Relaxed structures: La2ZnO4

The amount of S in La2ZnO4 was varied, by putting it in place of one O atom (site 4 of 4) in cells of 70, 42 and 28 atoms. In each cell the atoms and the lattice relaxed.

La2ZnO4 (C2/m), relaxed in PBEsol:
{"group": "C2/m", "cell": {"a": 13.829, "b": 3.787, "c": 10.004, "beta": 118.4}, "sites": [["La", "4i", 0.1159, 0, 0.451], ["La", "4i", 0.1519, 0.5, 0.8133], ["O", "4i", 0.0544, 0.5, 0.2792], ["O", "4i", 0.0757, 0, 0.6558], ["O", "4i", 0.2101, 0.5, 0.0778], ["O", "4i", 0.2402, 0.5, 0.6353], ["Zn", "4i", 0.1608, 0.5, 0.2181]]}

La2ZnO4 (C2/m), relaxed in r2SCAN:
{"group": "C2/m", "cell": {"a": 13.957, "b": 3.816, "c": 10.08, "beta": 118.47}, "sites": [["La", "4i", 0.1161, 0, 0.4512], ["La", "4i", 0.1518, 0.5, 0.8133], ["O", "4i", 0.0553, 0.5, 0.2789], ["O", "4i", 0.0756, 0, 0.6561], ["O", "4i", 0.2093, 0.5, 0.0779], ["O", "4i", 0.2413, 0.5, 0.6364], ["Zn", "4i", 0.1592, 0.5, 0.2156]]}

La2ZnO4 (C2/m), relaxed in r2SCAN+D4:
{"group": "C2/m", "cell": {"a": 13.925, "b": 3.802, "c": 10.068, "beta": 118.61}, "sites": [["La", "4i", 0.1162, 0, 0.4514], ["La", "4i", 0.1519, 0.5, 0.8134], ["O", "4i", 0.0546, 0.5, 0.2782], ["O", "4i", 0.0757, 0, 0.6559], ["O", "4i", 0.2087, 0.5, 0.0775], ["O", "4i", 0.2414, 0.5, 0.6364], ["Zn", "4i", 0.1585, 0.5, 0.215]]}

La2ZnO4 (C2/m), relaxed in r2SCAN0+SOC:
{"group": "C2/m", "cell": {"a": 13.943, "b": 3.782, "c": 10.072, "beta": 118.52}, "sites": [["La", "4i", 0.1147, 0, 0.4501], ["La", "4i", 0.1517, 0.5, 0.8152], ["O", "4i", 0.0559, 0.5, 0.2798], ["O", "4i", 0.076, 0, 0.6557], ["O", "4i", 0.2098, 0.5, 0.0786], ["O", "4i", 0.2437, 0.5, 0.6393], ["Zn", "4i", 0.1632, 0.5, 0.221]]}

S substituting for O (site 4 of 4) in La2ZnO4 (C2/m), 2.5% S, relaxed in HSE06:
70
Lattice="4.7891 0 -8.7976 -7.0169 -9.6053 -0.0216 -7.0169 9.6053 -0.0216" pbc="T T T"
O 0.377 -3.867 -8.152
O 0.377 3.867 -8.152
O -6.772 -2.004 -8.116
O 0.536 0 -8.101
O -6.772 2.004 -8.116
Zn -1.335 0 -7.86
La -5.212 -3.824 -7.222
La -5.41 0 -7.17
La -5.212 3.824 -7.222
La 1.769 -1.932 -7.127
La 1.769 1.932 -7.127
Zn -0.988 -3.628 -6.936
Zn -8.082 -2.274 -6.871
Zn -8.082 2.274 -6.871
Zn -0.988 3.628 -6.936
O -2.729 0 -6.623
O -2.764 -3.848 -6.416
O -2.764 3.848 -6.416
O -2.799 -7.637 -6.259
O -2.799 7.637 -6.259
O -4.909 -5.681 -5.801
O -4.92 -1.906 -5.837
O 2.088 0 -5.768
O -4.92 1.906 -5.837
O -4.909 5.681 -5.801
O -0.282 -2.191 -5.614
O -0.282 2.191 -5.614
O -7.353 -3.698 -5.529
O -7.353 3.698 -5.529
O -7.244 0 -5.282
La -2.718 -1.851 -4.959
La -2.718 1.851 -4.959
La -9.776 0 -4.887
La -2.79 -5.667 -4.824
La -2.79 5.667 -4.824
La -6.477 -5.679 -4.023
La -6.41 -1.9 -3.993
La 0.51 0 -3.999
La -6.41 1.9 -3.993
La -6.477 5.679 -4.023
O -1.887 0 -3.515
O -1.905 -3.712 -3.285
O -1.905 3.712 -3.285
O -8.894 -1.805 -3.077
O -4.253 -1.847 -3.072
O -11.367 0 -3.089
O -8.894 1.805 -3.077
O -4.253 1.847 -3.072
O -4.313 -5.707 -3.04
O -4.313 5.707 -3.04
O -6.454 -7.643 -2.545
O -6.469 -3.768 -2.45
O -6.469 3.768 -2.45
O -6.454 7.643 -2.545
Zn -1.175 -2.325 -1.969
Zn -8.61 0 -1.993
Zn -1.175 2.325 -1.969
Zn -8.173 -3.378 -1.823
Zn -8.173 3.378 -1.823
La -3.99 -3.805 -1.674
La -11.161 -1.93 -1.654
La -3.572 0 -1.671
La -11.161 1.93 -1.654
La -3.99 3.805 -1.674
S -6.48 0 -1.426
O -9.593 -3.771 -0.734
O -2.457 -2.002 -0.682
O -9.958 0 -0.67
O -2.457 2.002 -0.682
O -9.593 3.771 -0.734

S substituting for O (site 4 of 4) in La2ZnO4 (C2/m), 2.5% S, relaxed in PBEsol:
70
Lattice="4.7433 0 -8.7471 -6.9613 -9.5337 -0.0277 -6.9613 9.5337 -0.0277" pbc="T T T"
O 0.377 -3.839 -8.093
O -6.701 -1.981 -8.074
O 0.519 0 -8.058
O -6.701 1.981 -8.074
O 0.377 3.839 -8.093
Zn -1.342 0 -7.817
La -5.181 -3.797 -7.176
La -5.181 3.797 -7.176
La 1.749 -1.921 -7.088
La -5.358 0 -7.138
La 1.749 1.921 -7.088
Zn -0.985 -3.613 -6.887
Zn -0.985 3.613 -6.887
Zn -8.007 -2.218 -6.829
Zn -8.007 2.218 -6.829
O -2.741 0 -6.599
O -2.755 -3.819 -6.384
O -2.755 3.819 -6.384
O -2.787 -7.581 -6.249
O -2.787 7.581 -6.249
O -4.868 -5.648 -5.769
O -4.888 -1.893 -5.796
O -4.888 1.893 -5.796
O -4.868 5.648 -5.769
O 2.072 0 -5.743
O -0.274 -2.147 -5.561
O -0.274 2.147 -5.561
O -7.275 -3.68 -5.497
O -7.275 3.68 -5.497
O -7.194 0 -5.29
La -2.7 -1.842 -4.931
La -9.697 0 -4.874
La -2.7 1.842 -4.931
La -2.755 -5.64 -4.793
La -2.755 5.64 -4.793
La -6.433 -5.64 -4.008
La -6.374 -1.881 -3.966
La 0.494 0 -3.996
La -6.374 1.881 -3.966
La -6.433 5.64 -4.008
O -1.887 0 -3.491
O -1.907 -3.703 -3.275
O -1.907 3.703 -3.275
O -8.847 -1.802 -3.109
O -4.223 -1.834 -3.055
O -11.285 0 -3.092
O -8.847 1.802 -3.109
O -4.223 1.834 -3.055
O -4.285 -5.668 -3.029
O -4.285 5.668 -3.029
O -6.402 -7.591 -2.534
O -6.402 7.591 -2.534
O -6.408 -3.743 -2.43
O -6.408 3.743 -2.43
Zn -1.177 -2.286 -1.976
Zn -8.539 0 -2.018
Zn -1.177 2.286 -1.976
Zn -8.116 -3.41 -1.829
Zn -8.116 3.41 -1.829
La -3.959 -3.779 -1.666
La -11.068 -1.913 -1.662
La -3.55 0 -1.665
La -11.068 1.913 -1.662
La -3.959 3.779 -1.666
S -6.433 0 -1.429
O -9.536 -3.755 -0.745
O -2.448 -1.991 -0.682
O -9.873 0 -0.689
O -2.448 1.991 -0.682
O -9.536 3.755 -0.745

S substituting for O (site 4 of 4) in La2ZnO4 (C2/m), 2.5% S, relaxed in r2SCAN:
70
Lattice="4.7863 0 -8.8131 -7.0235 -9.6089 -0.0275 -7.0235 9.6089 -0.0275" pbc="T T T"
O 0.373 -3.867 -8.157
O 0.373 3.867 -8.157
O -6.779 -2.004 -8.132
O 0.527 0 -8.116
O -6.779 2.004 -8.132
Zn -1.337 0 -7.867
La -5.218 -3.826 -7.239
La -5.412 0 -7.194
La -5.218 3.826 -7.239
La 1.773 -1.934 -7.143
La 1.773 1.934 -7.143
Zn -0.998 -3.625 -6.959
Zn -0.998 3.625 -6.959
Zn -8.088 -2.267 -6.892
Zn -8.088 2.267 -6.892
O -2.74 0 -6.651
O -2.763 -3.849 -6.439
O -2.763 3.849 -6.439
O -2.797 -7.638 -6.287
O -2.797 7.638 -6.287
O -4.908 -5.685 -5.815
O -4.927 -1.907 -5.849
O 2.095 0 -5.784
O -4.927 1.907 -5.849
O -4.908 5.685 -5.815
O -0.282 -2.181 -5.625
O -0.282 2.181 -5.625
O -7.353 -3.698 -5.547
O -7.353 3.698 -5.547
O -7.256 0 -5.312
La -2.721 -1.853 -4.971
La -2.721 1.853 -4.971
La -9.78 0 -4.906
La -2.783 -5.675 -4.828
La -2.783 5.675 -4.828
La -6.492 -5.679 -4.042
La -6.427 -1.896 -4.001
La 0.497 0 -4.023
La -6.427 1.896 -4.001
La -6.492 5.679 -4.042
O -1.899 0 -3.524
O -1.917 -3.718 -3.294
O -1.917 3.718 -3.294
O -8.913 -1.807 -3.099
O -4.264 -1.847 -3.078
O -11.391 0 -3.11
O -8.913 1.807 -3.099
O -4.264 1.847 -3.078
O -4.326 -5.71 -3.05
O -4.326 5.71 -3.05
O -6.474 -7.645 -2.554
O -6.474 7.645 -2.554
O -6.485 -3.769 -2.45
O -6.485 3.769 -2.45
Zn -1.181 -2.329 -1.977
Zn -8.616 0 -2.01
Zn -1.181 2.329 -1.977
Zn -8.186 -3.398 -1.83
Zn -8.186 3.398 -1.83
La -4.002 -3.807 -1.677
La -11.18 -1.929 -1.669
La -3.578 0 -1.677
La -11.18 1.929 -1.669
La -4.002 3.807 -1.677
S -6.502 0 -1.415
O -9.61 -3.775 -0.753
O -9.61 3.775 -0.753
O -2.458 -2.011 -0.691
O -9.965 0 -0.691
O -2.458 2.011 -0.691

S substituting for O (site 4 of 4) in La2ZnO4 (C2/m), 2.5% S, relaxed in r2SCAN+D4:
70
Lattice="4.7865 0 -8.7976 -7.0084 -9.5709 -0.0191 -7.0084 9.5709 -0.0191" pbc="T T T"
O 0.377 -3.854 -8.138
O -6.757 -1.994 -8.108
O 0.533 0 -8.097
O -6.757 1.994 -8.108
O 0.377 3.854 -8.138
Zn -1.329 0 -7.846
La -5.197 -3.812 -7.216
La -5.39 0 -7.173
La -5.197 3.812 -7.216
La 1.779 -1.927 -7.129
La 1.779 1.927 -7.129
Zn -0.992 -3.613 -6.944
Zn -8.066 -2.257 -6.873
Zn -8.066 2.257 -6.873
Zn -0.992 3.613 -6.944
O -2.734 0 -6.635
O -2.755 -3.836 -6.426
O -2.755 3.836 -6.426
O -2.788 -7.608 -6.279
O -2.788 7.608 -6.279
O -4.892 -5.665 -5.792
O -4.911 -1.9 -5.825
O 2.096 0 -5.772
O -4.911 1.9 -5.825
O -4.892 5.665 -5.792
O -0.279 -2.167 -5.61
O -0.279 2.167 -5.61
O -7.332 -3.687 -5.527
O -7.332 3.687 -5.527
O -7.238 0 -5.296
La -2.71 -1.847 -4.954
La -2.71 1.847 -4.954
La -9.753 0 -4.886
La -2.77 -5.657 -4.809
La -2.77 5.657 -4.809
La -6.474 -5.657 -4.026
La -6.41 -1.889 -3.984
La 0.499 0 -4.017
La -6.41 1.889 -3.984
La -6.474 5.657 -4.026
O -1.889 0 -3.509
O -1.906 -3.71 -3.281
O -1.906 3.71 -3.281
O -8.889 -1.804 -3.09
O -4.25 -1.839 -3.065
O -11.36 0 -3.092
O -8.889 1.804 -3.09
O -4.25 1.839 -3.065
O -4.313 -5.689 -3.038
O -4.313 5.689 -3.038
O -6.455 -7.617 -2.536
O -6.455 7.617 -2.536
O -6.462 -3.757 -2.429
O -6.462 3.757 -2.429
Zn -1.172 -2.322 -1.965
Zn -8.593 0 -2.002
Zn -1.172 2.322 -1.965
Zn -8.161 -3.392 -1.812
Zn -8.161 3.392 -1.812
La -3.992 -3.794 -1.666
La -11.153 -1.921 -1.652
La -3.565 0 -1.666
La -11.153 1.921 -1.652
La -3.992 3.794 -1.666
S -6.484 0 -1.407
O -9.585 -3.763 -0.738
O -2.447 -2.005 -0.681
O -9.932 0 -0.677
O -2.447 2.005 -0.681
O -9.585 3.763 -0.738

S substituting for O (site 4 of 4) in La2ZnO4 (C2/m), 2.5% S, relaxed in r2SCAN0+SOC:
70
Lattice="4.7817 0 -8.7927 -7.007 -9.5659 -0.0221 -7.007 9.5659 -0.0221" pbc="T T T"
O 0.377 -3.854 -8.135
O -6.761 -1.994 -8.103
O 0.53 0 -8.092
O -6.761 1.994 -8.103
O 0.377 3.854 -8.135
Zn -1.328 0 -7.848
La -5.192 -3.811 -7.224
La -5.396 0 -7.175
La -5.192 3.811 -7.224
La 1.78 -1.927 -7.129
La 1.78 1.927 -7.129
Zn -0.976 -3.617 -6.919
Zn -8.06 -2.272 -6.86
Zn -8.06 2.272 -6.86
Zn -0.976 3.617 -6.919
O -2.722 0 -6.625
O -2.749 -3.834 -6.418
O -2.749 3.834 -6.418
O -2.782 -7.602 -6.264
O -2.782 7.602 -6.264
O -4.897 -5.659 -5.793
O -4.913 -1.9 -5.83
O 2.094 0 -5.771
O -4.913 1.9 -5.83
O -4.897 5.659 -5.793
O -0.283 -2.178 -5.614
O -0.283 2.178 -5.614
O -7.342 -3.69 -5.536
O -7.342 3.69 -5.536
O -7.239 0 -5.29
La -2.714 -1.845 -4.955
La -2.714 1.845 -4.955
La -9.757 0 -4.89
La -2.782 -5.645 -4.813
La -2.782 5.645 -4.813
La -6.47 -5.654 -4.021
La -6.4 -1.891 -3.991
La 0.505 0 -4.012
La -6.4 1.891 -3.991
La -6.47 5.654 -4.021
O -1.883 0 -3.5
O -1.906 -3.693 -3.285
O -1.906 3.693 -3.285
O -8.879 -1.798 -3.074
O -4.251 -1.838 -3.069
O -11.353 0 -3.093
O -8.879 1.798 -3.074
O -4.251 1.838 -3.069
O -4.312 -5.686 -3.036
O -4.312 5.686 -3.036
O -6.459 -7.613 -2.543
O -6.459 7.613 -2.543
O -6.474 -3.752 -2.444
O -6.474 3.752 -2.444
Zn -1.184 -2.315 -1.982
Zn -8.608 0 -2.004
Zn -1.184 2.315 -1.982
Zn -8.172 -3.348 -1.83
Zn -8.172 3.348 -1.83
La -3.993 -3.792 -1.664
La -3.572 0 -1.662
La -3.993 3.792 -1.664
La -11.161 -1.921 -1.649
La -11.161 1.921 -1.649
S -6.489 0 -1.412
O -9.583 -3.758 -0.747
O -2.451 -1.999 -0.689
O -9.941 0 -0.681
O -2.451 1.999 -0.689
O -9.583 3.758 -0.747

S substituting for O (site 4 of 4) in La2ZnO4 (C2/m), 4.17% S, relaxed in HSE06:
42
Lattice="7.0566 -5.7344 0.0685 7.0566 5.7344 0.0685 -4.7567 0 8.7926" pbc="T T T"
O 2.546 -1.954 0.747
O 2.546 1.954 0.747
O 9.845 0 0.782
Zn 7.972 0 0.965
La 4.009 0 1.604
La 3.974 -3.816 1.719
La 3.974 3.816 1.719
Zn 1.283 -1.84 2.106
Zn 1.283 1.84 2.106
O 6.622 0 2.248
O 6.489 -3.877 2.576
O 6.489 3.877 2.576
O 4.414 -1.842 3.031
O 4.414 1.842 3.031
O 11.302 0 3.212
O 1.927 0 3.275
O 9.046 -2.264 3.446
O 9.046 2.264 3.446
La 6.603 -1.85 3.902
La 6.603 1.85 3.902
La -0.633 0 3.98
La 2.927 -1.874 4.849
La 2.927 1.874 4.849
La 9.78 0 5.009
O 7.397 0 5.322
O 0.435 -1.738 5.747
O 0.435 1.738 5.747
O 5.103 -1.876 5.787
O -2.172 0 5.81
O 5.103 1.876 5.787
O 2.813 -3.731 6.388
O 2.813 3.731 6.388
Zn 0.726 0 6.813
Zn 1.135 -3.199 7.014
Zn 1.135 3.199 7.014
La 5.818 0 7.184
La 5.166 -3.797 7.285
La 5.166 3.797 7.285
S 2.866 0 7.425
O -0.629 0 8.117
O 6.836 -2.033 8.224
O 6.836 2.033 8.224

S substituting for O (site 4 of 4) in La2ZnO4 (C2/m), 4.17% S, relaxed in PBEsol:
42
Lattice="6.9999 -5.6879 0.0693 6.9999 5.6879 0.0693 -4.7171 0 8.7446" pbc="T T T"
O 2.543 -1.932 0.752
O 9.766 0 0.782
O 2.543 1.932 0.752
Zn 7.903 0 0.977
La 3.992 0 1.599
La 3.949 -3.782 1.717
La 3.949 3.782 1.717
Zn 1.274 -1.825 2.091
Zn 1.274 1.825 2.091
O 6.553 0 2.245
O 6.433 -3.839 2.541
O 6.433 3.839 2.541
O 4.381 -1.829 3.03
O 4.381 1.829 3.03
O 11.229 0 3.188
O 1.919 0 3.264
O 8.994 -2.211 3.445
O 8.994 2.211 3.445
La 6.559 -1.845 3.897
La 6.559 1.845 3.897
La -0.612 0 3.959
La 2.894 -1.847 4.83
La 2.894 1.847 4.83
La 9.699 0 4.961
O 7.331 0 5.306
O 0.405 -1.735 5.68
O 0.405 1.735 5.68
O 5.056 -1.853 5.765
O -2.157 0 5.768
O 5.056 1.853 5.765
O 2.798 -3.702 6.359
O 2.798 3.702 6.359
Zn 0.727 0 6.759
Zn 1.119 -3.197 6.961
Zn 1.119 3.197 6.961
La 5.127 -3.766 7.242
La 5.764 0 7.153
La 5.127 3.766 7.242
S 2.836 0 7.399
O -0.622 0 8.064
O 6.773 -2.025 8.181
O 6.773 2.025 8.181

S substituting for O (site 4 of 4) in La2ZnO4 (C2/m), 4.17% S, relaxed in r2SCAN:
42
Lattice="7.0642 -5.7295 0.0732 7.0642 5.7295 0.0732 -4.7562 0 8.8129" pbc="T T T"
O 2.555 -1.946 0.762
O 9.855 0 0.793
O 2.555 1.946 0.762
Zn 7.99 0 0.988
La 4.039 0 1.602
La 3.988 -3.811 1.727
La 3.988 3.811 1.727
Zn 1.286 -1.826 2.104
Zn 1.286 1.826 2.104
O 6.638 0 2.258
O 6.507 -3.874 2.571
O 6.507 3.874 2.571
O 4.429 -1.839 3.048
O 4.429 1.839 3.048
O 11.328 0 3.224
O 1.93 0 3.275
O 9.07 -2.249 3.466
O 9.07 2.249 3.466
La 6.624 -1.857 3.924
La 6.624 1.857 3.924
La -0.623 0 3.997
La 2.927 -1.863 4.863
La 2.927 1.863 4.863
La 9.785 0 5.014
O 7.404 0 5.347
O 5.106 -1.872 5.81
O 0.427 -1.736 5.751
O -2.184 0 5.821
O 0.427 1.736 5.751
O 5.106 1.872 5.81
O 2.806 -3.722 6.412
O 2.806 3.722 6.412
Zn 0.735 0 6.827
Zn 1.132 -3.195 7.028
Zn 1.132 3.195 7.028
La 5.826 0 7.21
La 5.162 -3.793 7.31
La 5.162 3.793 7.31
S 2.855 0 7.474
O -0.624 0 8.124
O 6.847 -2.045 8.245
O 6.847 2.045 8.245

S substituting for O (site 4 of 4) in La2ZnO4 (C2/m), 4.17% S, relaxed in r2SCAN+D4:
42
Lattice="7.0484 -5.7063 0.065 7.0484 5.7063 0.065 -4.7556 0 8.7981" pbc="T T T"
O 2.546 -1.937 0.755
O 9.831 0 0.78
O 2.546 1.937 0.755
Zn 7.969 0 0.981
La 4.033 0 1.593
La 3.98 -3.794 1.719
La 3.98 3.794 1.719
Zn 1.275 -1.819 2.09
Zn 1.275 1.819 2.09
O 6.616 0 2.247
O 6.484 -3.857 2.547
O 6.484 3.857 2.547
O 4.415 -1.831 3.041
O 4.415 1.831 3.041
O 11.301 0 3.204
O 1.917 0 3.265
O 9.045 -2.233 3.448
O 9.045 2.233 3.448
La 6.606 -1.853 3.914
La 6.606 1.853 3.914
La -0.626 0 3.986
La 2.913 -1.852 4.848
La 2.913 1.852 4.848
La 9.757 0 4.986
O 7.383 0 5.334
O 0.418 -1.733 5.728
O 0.418 1.733 5.728
O 5.087 -1.861 5.794
O -2.183 0 5.807
O 5.087 1.861 5.794
O 2.796 -3.708 6.398
O 2.796 3.708 6.398
Zn 0.726 0 6.805
Zn 1.127 -3.183 7.016
Zn 1.127 3.183 7.016
La 5.807 0 7.192
La 5.141 -3.777 7.288
La 5.141 3.777 7.288
S 2.84 0 7.456
O -0.625 0 8.106
O 6.827 -2.04 8.224
O 6.827 2.04 8.224

S substituting for O (site 4 of 4) in La2ZnO4 (C2/m), 4.17% S, relaxed in r2SCAN0+SOC:
42
Lattice="7.0456 -5.7069 0.0693 7.0456 5.7069 0.0693 -4.7482 0 8.791" pbc="T T T"
O 2.545 -1.938 0.759
O 9.828 0 0.785
O 2.545 1.938 0.759
Zn 7.969 0 0.976
La 4.027 0 1.592
La 3.981 -3.794 1.716
La 3.981 3.794 1.716
Zn 1.292 -1.817 2.117
Zn 1.292 1.817 2.117
O 6.624 0 2.249
O 6.489 -3.859 2.565
O 6.489 3.859 2.565
O 4.413 -1.829 3.038
O 4.413 1.829 3.038
O 11.289 0 3.21
O 1.915 0 3.26
O 9.035 -2.258 3.444
O 9.035 2.258 3.444
La 6.601 -1.848 3.909
La 6.601 1.848 3.909
La -0.633 0 3.981
La 2.925 -1.857 4.849
La 2.925 1.857 4.849
La 9.759 0 4.999
O 7.386 0 5.333
O 0.434 -1.726 5.739
O 0.434 1.726 5.739
O 5.093 -1.867 5.791
O -2.176 0 5.808
O 5.093 1.867 5.791
O 2.792 -3.707 6.388
O 2.792 3.707 6.388
Zn 0.717 0 6.8
Zn 1.123 -3.171 7.003
Zn 1.123 3.171 7.003
La 5.81 0 7.193
La 5.139 -3.778 7.293
La 5.139 3.778 7.293
S 2.843 0 7.443
O -0.625 0 8.102
O 6.827 -2.037 8.217
O 6.827 2.037 8.217

S substituting for O (site 4 of 4) in La2ZnO4 (C2/m), 6.25% S, relaxed in HSE06:
28
Lattice="-7.1196 1.9234 -0.0773 0.0051 7.7126 -0.035 -2.3214 -1.8889 -8.7742" pbc="T T T"
O -6.887 1.879 -8.107
O -6.689 5.863 -8.126
Zn -8.546 5.858 -7.913
La -5.41 0.048 -7.165
La -5.397 3.88 -7.208
Zn -8.181 2.275 -6.882
O -2.768 3.928 -6.542
O -2.829 0.061 -6.311
O -4.954 5.787 -5.895
O -5.008 1.996 -5.833
O -7.41 3.719 -5.605
O -7.334 7.765 -5.232
La -2.751 5.817 -4.993
La -2.858 2.017 -4.88
La -6.512 5.758 -4.172
La -6.606 1.974 -4.003
O -1.92 0.341 -3.29
O -1.902 3.789 -3.238
O -4.323 5.831 -3.192
O -4.423 1.924 -3.057
O -6.559 3.961 -2.53
Zn -1.281 1.956 -2.04
Zn -1.458 5.017 -1.829
La -4.306 3.842 -1.664
La -3.722 7.712 -1.731
S -6.636 7.814 -1.517
O -2.845 5.626 -0.757
O -2.589 2.02 -0.703

S substituting for O (site 4 of 4) in La2ZnO4 (C2/m), 6.25% S, relaxed in PBEsol:
28
Lattice="-7.0484 1.9114 -0.0796 0.003 7.6569 -0.0395 -2.2994 -1.8693 -8.7292" pbc="T T T"
O -6.796 1.894 -8.06
O -6.61 5.812 -8.086
Zn -8.456 5.8 -7.856
La -5.324 3.853 -7.168
La -5.372 0.053 -7.102
Zn -8.108 2.268 -6.858
O -2.763 3.882 -6.518
O -2.831 0.076 -6.337
O -4.9 5.759 -5.857
O -4.97 1.983 -5.779
O -7.336 3.714 -5.548
O -7.239 7.699 -5.26
La -2.713 5.807 -4.957
La -2.82 1.991 -4.85
La -6.461 5.713 -4.161
La -6.564 1.95 -3.975
O -1.967 0.164 -3.398
O -1.901 3.781 -3.223
O -4.306 5.764 -3.165
O -4.372 1.906 -3.039
O -6.508 3.916 -2.505
Zn -1.222 2.079 -1.919
Zn -1.434 5.067 -1.876
La -4.239 3.818 -1.661
La -3.674 7.648 -1.747
S -6.55 7.787 -1.503
O -2.808 5.596 -0.756
O -2.585 2.009 -0.712

S substituting for O (site 4 of 4) in La2ZnO4 (C2/m), 6.25% S, relaxed in r2SCAN:
28
Lattice="-7.1227 1.9258 -0.0866 0.0034 7.7159 -0.0407 -2.3314 -1.8828 -8.7939" pbc="T T T"
O -6.891 1.898 -8.122
O -6.699 5.867 -8.149
Zn -8.548 5.856 -7.928
La -5.418 0.057 -7.179
La -5.391 3.887 -7.237
Zn -8.195 2.295 -6.915
O -2.776 3.931 -6.57
O -2.835 0.074 -6.345
O -4.952 5.8 -5.916
O -5.015 2.006 -5.844
O -7.422 3.735 -5.625
O -7.336 7.767 -5.28
La -2.747 5.832 -5.007
La -2.856 2.029 -4.894
La -6.528 5.759 -4.197
La -6.62 1.973 -4.016
O -1.93 0.326 -3.313
O -1.917 3.803 -3.252
O -4.339 5.832 -3.205
O -4.433 1.922 -3.067
O -6.582 3.962 -2.54
Zn -1.285 1.966 -2.035
Zn -1.454 5.014 -1.843
La -4.313 3.845 -1.672
La -3.73 7.711 -1.746
S -6.655 7.82 -1.508
O -2.842 5.626 -0.774
O -2.599 2.033 -0.72

S substituting for O (site 4 of 4) in La2ZnO4 (C2/m), 6.25% S, relaxed in r2SCAN+D4:
28
Lattice="-7.1055 1.917 -0.0804 0.0047 7.6853 -0.0402 -2.3188 -1.8762 -8.7713" pbc="T T T"
O -6.869 1.889 -8.098
O -6.675 5.84 -8.123
Zn -8.521 5.834 -7.901
La -5.395 0.056 -7.158
La -5.37 3.87 -7.215
Zn -8.173 2.279 -6.894
O -2.768 3.913 -6.555
O -2.83 0.073 -6.336
O -4.934 5.775 -5.893
O -5 1.997 -5.821
O -7.402 3.723 -5.604
O -7.319 7.737 -5.271
La -2.735 5.807 -4.988
La -2.843 2.021 -4.88
La -6.512 5.735 -4.183
La -6.6 1.962 -4.001
O -1.92 0.32 -3.301
O -1.911 3.792 -3.249
O -4.329 5.81 -3.19
O -4.417 1.911 -3.056
O -6.561 3.945 -2.525
Zn -1.277 1.946 -2.025
Zn -1.442 4.991 -1.836
La -4.299 3.829 -1.663
La -3.72 7.678 -1.736
S -6.637 7.804 -1.496
O -2.828 5.602 -0.768
O -2.588 2.027 -0.714

S substituting for O (site 4 of 4) in La2ZnO4 (C2/m), 6.25% S, relaxed in r2SCAN0+SOC:
28
Lattice="-7.1069 1.9143 -0.0803 0.0076 7.6857 -0.0325 -2.3226 -1.8859 -8.7697" pbc="T T T"
O -6.876 1.874 -8.092
O -6.68 5.835 -8.118
Zn -8.525 5.829 -7.902
La -5.394 0.048 -7.165
La -5.379 3.862 -7.211
Zn -8.158 2.262 -6.861
O -2.761 3.908 -6.547
O -2.821 0.062 -6.314
O -4.941 5.764 -5.891
O -5.003 1.99 -5.823
O -7.405 3.703 -5.606
O -7.326 7.741 -5.253
La -2.742 5.795 -4.986
La -2.853 2.014 -4.881
La -6.505 5.731 -4.177
La -6.596 1.96 -3.995
O -1.914 0.343 -3.285
O -1.896 3.772 -3.232
O -4.32 5.807 -3.188
O -4.418 1.912 -3.054
O -6.562 3.945 -2.532
Zn -1.295 1.951 -2.059
Zn -1.455 4.98 -1.822
La -4.31 3.826 -1.654
La -3.716 7.682 -1.725
S -6.634 7.774 -1.503
O -2.834 5.599 -0.764
O -2.588 2.027 -0.715
